Relaxed point defects in Ag2Al2SeS3 (C2)

Each is one defect in a periodic cell, named by the atoms that it adds and removes. Nearby atoms may have rearranged, and its site needn't be the most stable one. Unless it was free, the lattice is the bulk crystal's, which may come from another functional.

Zn in place of one Al atom (Ag12Al11S18Se6Zn, charge +1), loosely relaxed in r2SCAN:
48
Lattice="3.2001 -8.6191 5.1206 3.2001 8.6191 5.1206 -5.5279 0 10.3083" pbc="T T T"
Zn 0.94 3.023 2.331
S 0.948 -4.089 3.582
S 1.084 1.459 3.884
Ag -0.842 -0.066 4.454
Se 2.69 -6.538 5.497
Ag 1.233 -2.747 5.78
Ag 1.338 2.978 5.922
S -0.597 -1.318 6.657
S 1.845 -4.95 6.965
Al 3.601 5.935 7.04
Al 3.682 0.092 7.099
S 1.838 1.217 7.726
S 1.745 7.044 7.657
Al -0.061 -5.79 8.118
Al -0.039 0.122 8.303
Al -0.063 5.854 8.305
S -1.58 -4.217 8.667
S 4.323 -1.389 8.682
S -1.735 1.579 8.712
Ag 2.326 2.934 9.498
Ag -3.159 -0.266 9.664
Ag 2.513 -2.395 10.014
Se 0.473 -6.88 10.165
Se 0.421 4.581 10.246
Se 0.213 -1.209 10.281
Ag 4.28 -0.084 10.837
Ag -1.741 -2.981 10.953
Ag -1.423 2.755 10.956
S 2.412 1.444 11.652
S 2.563 -4.203 11.758
S -3.145 4.463 11.792
S -3.431 -1.234 11.893
Al 0.838 -5.624 12.166
Al 0.759 0.05 12.246
Al 0.929 5.849 12.183
S -0.854 7.088 12.822
S -0.999 -4.501 12.878
S -0.96 1.298 12.971
Al -2.64 5.859 13.442
Al -2.916 -5.513 13.507
Al -2.771 0.116 13.609
S 1.459 -1.333 13.885
Ag -0.318 -2.931 14.741
Ag -0.199 2.898 14.864
Se -2.22 4.593 15.415
Se -2.22 -1.235 15.479
Ag 1.72 0.064 16.018
S -0.132 1.534 17.077

Zn in place of one Al atom (Ag24Al23S36Se12Zn, charge -1), relaxed in r2SCAN:
96
Lattice="-8.728 8.6191 5.1877 8.728 8.6191 -5.1877 -6.4003 5.7461 -10.2412" pbc="T T T"
S 0.935 12.77 -12.865
Al -0.889 11.604 -12.237
Al -0.892 17.388 -12.237
S -2.592 13.024 -11.799
S -2.633 18.774 -11.779
Ag 1.555 14.376 -10.952
Ag -4.432 11.485 -10.884
Ag -4.472 17.234 -10.912
Se -0.415 10.333 -10.278
Se -0.439 16.068 -10.287
Ag -2.38 8.625 -9.569
Ag 3.576 11.49 -9.643
Ag -2.38 14.369 -9.61
S 1.726 13.032 -8.755
S -4.19 10.183 -8.743
S -4.258 15.894 -8.73
Zn -5.947 8.739 -8.273
Al 0.029 11.61 -8.315
Al -5.947 14.452 -8.285
Al -5.945 20.239 -8.283
S -1.82 6.994 -7.677
S -7.84 9.929 -7.663
S 4.144 9.884 -7.732
S -1.788 12.788 -7.685
S -7.782 15.624 -7.665
S -1.815 18.493 -7.712
Al -3.689 5.857 -7.051
Al 2.306 8.724 -7.117
Al -3.642 11.598 -7.132
Al 2.316 14.469 -7.112
Al -3.659 17.341 -7.096
Al -9.631 14.474 -7.044
S 0.612 10.153 -6.679
S 0.626 15.907 -6.678
S -5.348 18.777 -6.653
S -5.334 7.26 -6.585
S -5.349 13.02 -6.649
S -11.305 15.913 -6.589
Ag -1.264 8.63 -5.791
Ag -7.232 11.471 -5.774
Ag 4.733 11.494 -5.817
Ag -1.235 14.389 -5.78
Ag -7.203 17.237 -5.761
Ag -13.208 14.408 -5.732
Se -3.179 4.551 -5.114
Se 2.754 7.455 -5.15
Se -3.203 10.343 -5.136
Se -9.16 13.201 -5.084
Se 2.765 13.194 -5.149
Se -3.217 16.067 -5.131
Ag 0.807 5.736 -4.477
Ag -5.136 8.603 -4.453
Ag 6.768 8.644 -4.538
Ag 0.81 11.486 -4.488
Ag -5.17 14.351 -4.469
Ag -11.127 11.505 -4.413
S -1.056 7.28 -3.606
S -7.002 10.148 -3.567
S 4.9 10.168 -3.623
S -1.042 13.031 -3.603
S -7.015 15.898 -3.567
S -12.976 13.034 -3.535
Al -2.737 5.829 -3.158
Al 3.227 8.732 -3.189
Al -2.742 11.601 -3.178
Al -2.745 17.341 -3.17
Al -8.699 8.716 -3.146
Al -8.717 14.472 -3.121
S 1.373 4.134 -2.577
S 1.372 9.876 -2.582
S 1.375 15.637 -2.578
S -4.565 7.001 -2.525
S -4.582 12.758 -2.546
Al -0.454 2.931 -1.951
Al -0.467 8.718 -1.962
Al -0.459 14.476 -1.962
Al -6.418 11.589 -1.931
S -2.14 4.394 -1.528
S -2.151 10.166 -1.528
S -8.102 13.027 -1.489
S -2.169 15.886 -1.538
Ag -4 8.63 -0.634
Ag -9.963 11.493 -0.63
Ag -4.022 14.362 -0.632
Se -0.024 1.68 -0.025
Se -0.02 7.443 -0.007
Se -5.958 10.327 0.039
Se -0.014 13.205 0.005
Ag -1.982 5.725 0.665
Ag -7.92 8.621 0.7
Ag -1.961 11.489 0.671
S -9.792 10.148 1.55
S -3.835 7.294 1.558
S -3.82 13.027 1.557
Al -5.516 5.853 2.005
Al -5.515 11.599 2.011

Zn in place of one Al atom (Ag24Al23S36Se12Zn, atomic moments summing to 0.8 μB), relaxed in r2SCAN:
96
Lattice="-8.728 8.6191 5.1877 8.728 8.6191 -5.1877 -6.4003 5.7461 -10.2412" pbc="T T T"
S 0.935 12.783 -12.869
Al -0.889 11.609 -12.245
Al -0.885 17.385 -12.238
S -2.592 13.029 -11.801
S -2.621 18.774 -11.782
Ag -4.414 11.495 -10.865
Ag 1.575 14.367 -10.946
Ag -4.463 17.239 -10.909
Se -0.402 10.334 -10.287
Se -0.424 16.063 -10.291
Ag -2.355 8.644 -9.598
Ag 3.583 11.494 -9.647
Ag -2.37 14.371 -9.613
S 1.727 13.031 -8.76
S -4.172 10.172 -8.749
S -4.25 15.892 -8.734
Zn -5.942 8.748 -8.267
Al 0.031 11.608 -8.312
Al -5.941 14.456 -8.285
Al -5.948 20.238 -8.288
S -1.818 7.012 -7.694
S -7.832 9.942 -7.666
S 4.148 9.892 -7.736
S -1.785 12.79 -7.686
S -7.779 15.63 -7.669
S -1.812 18.501 -7.72
Al -3.671 5.859 -7.059
Al 2.313 8.725 -7.121
Al -3.634 11.603 -7.127
Al 2.314 14.473 -7.115
Al -3.655 17.344 -7.101
Al -9.618 14.47 -7.043
S 0.618 10.152 -6.681
S -5.349 13.013 -6.652
S 0.626 15.91 -6.674
S -5.342 18.784 -6.657
S -5.332 7.261 -6.585
S -11.313 15.903 -6.585
Ag -1.249 8.627 -5.792
Ag -7.228 11.474 -5.762
Ag 4.732 11.494 -5.821
Ag -1.234 14.391 -5.778
Ag -7.184 17.237 -5.765
Ag -13.222 14.412 -5.727
Se 2.763 7.453 -5.155
Se 2.769 13.19 -5.156
Se -3.172 4.556 -5.118
Se -3.2 10.33 -5.14
Se -9.157 13.199 -5.082
Se -3.214 16.069 -5.132
Ag 6.758 8.636 -4.569
Ag 0.816 5.737 -4.478
Ag -5.14 8.604 -4.466
Ag 0.813 11.484 -4.492
Ag -5.167 14.35 -4.476
Ag -11.127 11.509 -4.419
S -1.046 7.28 -3.61
S -6.993 10.149 -3.567
S 4.917 10.166 -3.629
S -1.041 13.026 -3.609
S -7.006 15.899 -3.573
S -12.977 13.041 -3.544
Al -2.732 5.839 -3.161
Al 3.228 8.736 -3.197
Al -2.74 11.595 -3.174
Al -2.743 17.349 -3.176
Al -8.698 8.716 -3.143
Al -8.708 14.478 -3.123
S 1.383 4.144 -2.565
S 1.382 9.885 -2.58
S 1.387 15.637 -2.577
S -4.568 7.011 -2.534
S -4.576 12.762 -2.55
Al -0.451 2.944 -1.962
Al -0.455 8.719 -1.97
Al -0.451 14.468 -1.968
Al -6.412 11.599 -1.93
S -2.138 4.401 -1.521
S -2.15 10.155 -1.527
S -8.102 13.032 -1.488
S -2.16 15.887 -1.541
Ag -4.01 8.634 -0.638
Ag -9.96 11.495 -0.634
Ag -4.015 14.361 -0.636
Se -0.029 1.679 -0.021
Se -0.01 7.437 -0.009
Se -5.958 10.328 0.042
Se -0.01 13.203 0.002
Ag -1.987 5.741 0.669
Ag -7.92 8.623 0.704
Ag -1.956 11.49 0.663
S -3.829 7.297 1.548
S -9.785 10.156 1.548
S -3.812 13.025 1.554
Al -5.511 5.846 1.998
Al -5.511 11.605 2.01
